Relaxed surfaces of ZnF2 (Fm-3m)

Miller indices refer to the conventional cell with roughly a = 5.0 Å. A slab's termination, or an adsorbate's site, needn't be the most stable one. Unless it was free, the lattice is the bulk crystal's, which may come from another functional.

A (210) slab (28 F and 14 Zn atoms), relaxed in r2SCAN with the first 14 atoms held:
42
Lattice="4.9859 0 0 0 11.1488 0 0 0 21.7442" pbc="T T F"
Zn 2.493 2.23 9.757
Zn 0 7.804 9.757
F 1.246 0.557 10.315
F 3.739 0.557 10.315
F 1.246 6.132 10.315
F 3.739 6.132 10.315
Zn 0 4.46 10.872
Zn 2.493 10.034 10.872
F 1.246 2.787 11.43
F 3.739 2.787 11.43
F 1.246 8.362 11.43
F 3.739 8.362 11.43
Zn 0 1.115 11.987
Zn 2.493 6.689 11.987
F 0.954 4.377 6.853
F 1.539 9.952 6.853
F 4.331 1.111 7.57
F 3.148 6.685 7.57
Zn 0.107 2.884 7.666
Zn 2.386 8.459 7.666
F 1.718 1.641 8.034
F 0.775 7.215 8.034
Zn 1.836 5.461 8.268
Zn 0.657 11.036 8.268
F 3.555 3.609 8.729
F 3.924 9.184 8.729
F 1.063 3.875 9.277
F 1.43 9.449 9.277
F 1.063 5.044 12.467
F 1.43 10.618 12.467
F 3.555 5.31 13.016
F 3.924 10.884 13.016
Zn 1.836 3.458 13.476
Zn 0.657 9.032 13.476
F 0.775 1.704 13.711
F 1.718 7.278 13.711
Zn 2.386 0.46 14.078
Zn 0.107 6.035 14.078
F 3.148 2.234 14.174
F 4.331 7.808 14.174
F 0.954 4.542 14.892
F 1.539 10.116 14.892

A (210) slab (28 F and 14 Zn atoms), relaxed in r2SCAN with the first 22 atoms held:
42
Lattice="4.9859 0 0 0 11.1488 0 0 0 21.7442" pbc="T T F"
F 0.954 4.377 5.603
F 1.539 9.952 5.603
F 4.331 1.111 6.32
F 3.148 6.685 6.32
Zn 0.107 2.884 6.416
Zn 2.386 8.459 6.416
F 1.718 1.641 6.784
F 0.775 7.215 6.784
Zn 1.836 5.461 7.018
Zn 0.657 11.036 7.018
F 3.555 3.609 7.479
F 3.924 9.184 7.479
F 1.063 3.875 8.027
F 1.43 9.449 8.027
Zn 2.493 2.23 8.507
Zn 0 7.804 8.507
F 1.246 0.557 9.065
F 3.739 0.557 9.065
F 1.246 6.132 9.065
F 3.739 6.132 9.065
Zn 0 4.46 9.622
Zn 2.493 10.034 9.622
F 3.937 2.908 10.008
F 3.542 8.482 10.008
F 1.462 2.659 10.295
F 1.031 8.233 10.295
Zn 4.956 1.144 10.588
Zn 2.523 6.718 10.588
F 1.18 4.966 11.189
F 1.313 10.541 11.189
F 3.718 5.431 11.572
F 3.761 11.005 11.572
Zn 1.636 3.377 12.304
Zn 0.857 8.952 12.304
F 0.642 1.614 12.447
F 1.851 7.188 12.447
Zn 2.332 0.486 12.757
Zn 0.161 6.061 12.757
F 3.044 2.269 12.955
F 4.435 7.844 12.955
F 0.805 4.52 13.655
F 1.688 10.095 13.655
